Relaxed surfaces of CdBe2Se3 (Fdd2)

Miller indices refer to the conventional cell with roughly a = 7.9 Å, b = 23.5 Å, c = 10.8 Å. A slab's termination, or an adsorbate's site, needn't be the most stable one. Unless it was free, the lattice is the bulk crystal's, which may come from another functional.

A (010) slab (8 Be, 4 Cd and 12 Se atoms), relaxed in r2SCAN:
24
Lattice="6.653 0 0 -2.0606 6.3258 0 0 0 24.2034" pbc="T T F"
Se 2.108 5.415 7.14
Se 0.086 2.65 7.283
Cd 6.429 0.143 7.682
Be 2.048 3.362 7.752
Se 3.547 2.26 8.885
Be 1.327 6.272 9.038
Be -0.956 3.142 9.174
Se -0.758 5.425 9.486
Se 2.517 5.682 10.861
Se -0.139 2.246 11.12
Cd 2.346 3.076 11.093
Be -2.019 6.287 11.169
Be -0.989 3.124 13.035
Se -1.169 5.409 13.084
Cd 1.316 6.239 13.111
Se 3.548 2.519 13.343
Se 0.272 2.262 14.717
Be -1.986 6.305 15.03
Be 2.357 3.109 15.166
Se 2.517 5.423 15.318
Be 3.078 0.199 16.451
Cd 5.398 3.306 16.521
Se -0.944 5.813 16.92
Se 3.138 2.252 17.063

A (100) slab (24 Be, 12 Cd and 36 Se atoms), relaxed in r2SCAN:
72
Lattice="10.7676 0 0 -5.3838 11.6879 0 0 0 24.594" pbc="T T F"
Se 9.626 1.774 6.884
Se -0.962 9.838 7.133
Se 3.747 5.424 7.411
Se 3.93 10.029 7.387
Se -1.396 6.258 7.46
Se 4.081 1.807 7.579
Cd -0.154 4.009 7.687
Cd 4.926 7.681 7.747
Be 10.487 0.102 7.879
Be 4.991 3.745 7.937
Be -0.149 7.973 7.887
Be -0.206 11.639 8.044
Se 6.855 4.048 8.989
Se 1.617 7.786 9.142
Cd 8.286 1.857 9.166
Cd -2.623 9.839 9.153
Be -2.617 5.883 9.291
Be 2.817 9.74 9.294
Be 2.752 1.953 9.389
Be 2.746 5.777 9.378
Se 1.228 0.264 9.453
Se 6.804 7.626 9.542
Se 1.346 11.452 9.561
Se 1.537 3.885 9.663
Se 4.124 1.767 11.147
Se 4.25 9.752 11.107
Cd 5.524 3.979 11.291
Se -1.463 5.529 11.262
Se 3.977 6.113 11.299
Cd 0.034 7.688 11.266
Be 5.473 7.831 11.325
Be 5.445 0.005 11.416
Be 0.06 3.83 11.391
Be -5.333 11.664 11.396
Se 9.597 1.905 11.505
Se -1.3 9.932 11.455
Se 1.392 4.088 13.138
Se 6.905 7.749 13.089
Be -2.641 5.82 13.198
Be 2.753 5.849 13.178
Be -2.632 9.674 13.203
Se 6.668 0.269 13.295
Cd 2.726 1.844 13.328
Be 8.165 1.987 13.269
Cd 2.832 9.823 13.303
Se -4.155 11.373 13.332
Se 1.432 7.611 13.447
Se 6.942 3.908 13.487
Se -1.155 9.729 14.931
Se 4.038 5.608 15.033
Se 9.496 1.782 15.052
Se -1.464 6.108 15.141
Be 0.06 7.797 15.205
Be 0.054 11.621 15.216
Be 0.075 0.039 15.303
Be 5.509 3.896 15.3
Cd 0.068 3.995 15.441
Cd 5.594 7.701 15.428
Se 4.309 1.942 15.452
Se 4.163 9.892 15.605
Be 2.486 5.796 16.55
Be 2.543 2.129 16.707
Be 7.795 5.946 16.715
Be 2.299 9.589 16.657
Cd 7.618 1.837 16.847
Cd -2.846 9.853 16.907
Se 1.389 7.651 17.015
Se 1.296 0.414 17.134
Se 6.622 4.185 17.207
Se 1.055 11.268 17.183
Se 1.73 3.994 17.461
Se 6.934 7.618 17.71

A (132) slab (48 Be, 24 Cd and 72 Se atoms), relaxed in r2SCAN with the first 48 atoms held:
144
Lattice="16.3654 0 0 5.547 15.599 0 0 0 24.5292" pbc="T T F"
Se 13.619 2.551 11.044
Se 0.927 1.282 11.074
Se 2.548 6.397 11.065
Cd 6.681 0.371 11.242
Be 15.853 3.051 11.234
Se 4.221 11.418 11.22
Cd 6.729 12.142 11.199
Se 17.388 13.074 11.242
Be 15.928 14.73 11.246
Se 9.711 15.274 11.246
Be 3.138 1.766 11.273
Be 12.284 4.392 11.276
Se 6.511 4.811 11.292
Be 8.616 5.665 11.273
Be 17.767 8.272 11.287
Be 14.082 9.57 11.287
Se 8.126 9.946 11.272
Cd 10.536 10.966 11.322
Be 19.56 13.469 11.287
Se 13.794 13.88 11.262
Cd 5.078 6.993 11.365
Se 12.01 8.822 11.449
Se 15.559 7.832 11.533
Se 10.094 3.888 11.559
Se 12.817 5.811 13.001
Se 9.144 7.081 12.971
Se 14.437 10.927 12.992
Se 10.563 0.349 13.147
Cd 13.072 1.073 13.126
Se 7.365 2.004 13.169
Be 9.537 2.4 13.214
Se 3.771 2.811 13.189
Be 5.905 3.661 13.173
Se 16.054 4.205 13.173
Cd 2.205 4.9 13.169
Be 15.028 6.295 13.2
Be 11.377 7.58 13.161
Be 7.808 8.922 13.202
Se 18.401 9.341 13.219
Be 4.14 10.195 13.2
Be 13.292 12.801 13.214
Be 9.606 14.099 13.214
Se 20.016 14.475 13.199
Cd 6.06 15.495 13.249
Cd 16.968 11.523 13.291
Se 7.534 13.352 13.376
Se 5.618 8.418 13.486
Se 11.083 12.361 13.46
Se 17.052 13.088 6.925
Se 9.896 3.99 7.1
Se 11.813 9.251 7.132
Se 0.668 0.732 7.18
Se 15.382 8.001 7.181
Se 13.038 2.193 7.35
Se 6.368 4.747 7.39
Se 18.554 6.187 7.357
Se 4.758 11.336 7.443
Se 10.219 15.16 7.355
Se 8.287 10.245 7.619
Se 13.705 14.116 7.6
Cd 15.511 2.703 7.736
Cd 4.684 6.647 7.739
Cd 19.49 13.309 7.706
Cd 3.046 1.487 7.798
Be 13.861 9.43 7.83
Be 6.668 0.051 7.95
Be 11.901 3.966 7.854
Be 8.389 5.325 7.878
Be 17.438 7.978 7.919
Be 10.397 10.688 7.94
Be 15.807 14.506 7.941
Be 6.807 11.81 7.993
Se 7.035 1.83 9.098
Cd 16.791 11.594 9.087
Se 7.334 13.618 9.099
Cd 11.252 7.683 9.155
Se 10.967 12.372 9.19
Be 9.557 14.142 9.222
Be 5.941 15.478 9.208
Be 13.075 1.131 9.331
Cd 9.538 2.567 9.304
Be 5.862 3.737 9.315
Be 2.167 5.067 9.305
Se 12.574 5.421 9.305
Cd 14.988 6.502 9.305
Se 5.516 8.538 9.291
Be 7.698 8.916 9.326
Se 18.278 9.427 9.337
Be 4.105 10.239 9.279
Be 13.189 12.822 9.348
Se 8.759 6.878 9.354
Se 14.287 10.828 9.408
Se 10.94 0.33 9.453
Se 16.448 4.33 9.513
Se 3.649 3.287 9.563
Se 20.124 14.972 9.601
Se 4.646 11.594 14.907
Se 6.172 4.962 15.032
Se 15.688 7.386 15.028
Se 11.614 8.812 15.031
Se 8.325 10.373 14.973
Se 9.975 15.441 14.955
Se 10.061 3.457 15.091
Be 17.807 8.241 15.122
Be 6.851 12.164 15.137
Be 19.663 13.413 15.149
Se 13.905 13.884 15.112
Be 3.297 1.722 15.179
Cd 8.71 5.701 15.216
Se 2.888 6.544 15.163
Cd 14.148 9.517 15.227
Be 10.557 10.871 15.153
Be 16.014 14.722 15.155
Cd 6.941 0.497 15.314
Se 13.83 2.299 15.344
Be 15.917 3.05 15.258
Cd 12.456 4.519 15.302
Be 5.07 6.983 15.275
Se 1.024 1.3 15.426
Se 17.442 12.945 15.409
Be 13.072 0.655 16.491
Be 5.984 3.351 16.52
Be 13.266 12.364 16.548
Be 5.811 15.101 16.478
Be 9.539 2.023 16.584
Be 15.017 6.03 16.569
Be 11.43 7.363 16.648
Be 16.711 11.255 16.577
Cd 4.007 9.792 16.667
Cd 9.458 13.582 16.693
Cd 2.299 4.596 16.764
Cd 7.863 8.58 16.784
Se 10.936 0.382 16.938
Se 20.089 14.709 16.915
Se 17.846 9.471 16.979
Se 3.995 2.694 17.062
Se 16.14 4.279 17.106
Se 11.236 11.772 17.085
Se 6.934 13.322 17.053
Se 13.011 6.065 17.345
Se 5.472 7.795 17.303
Se 14.714 11.011 17.326
Se 7.516 2.03 17.367
Se 9.552 6.788 17.483
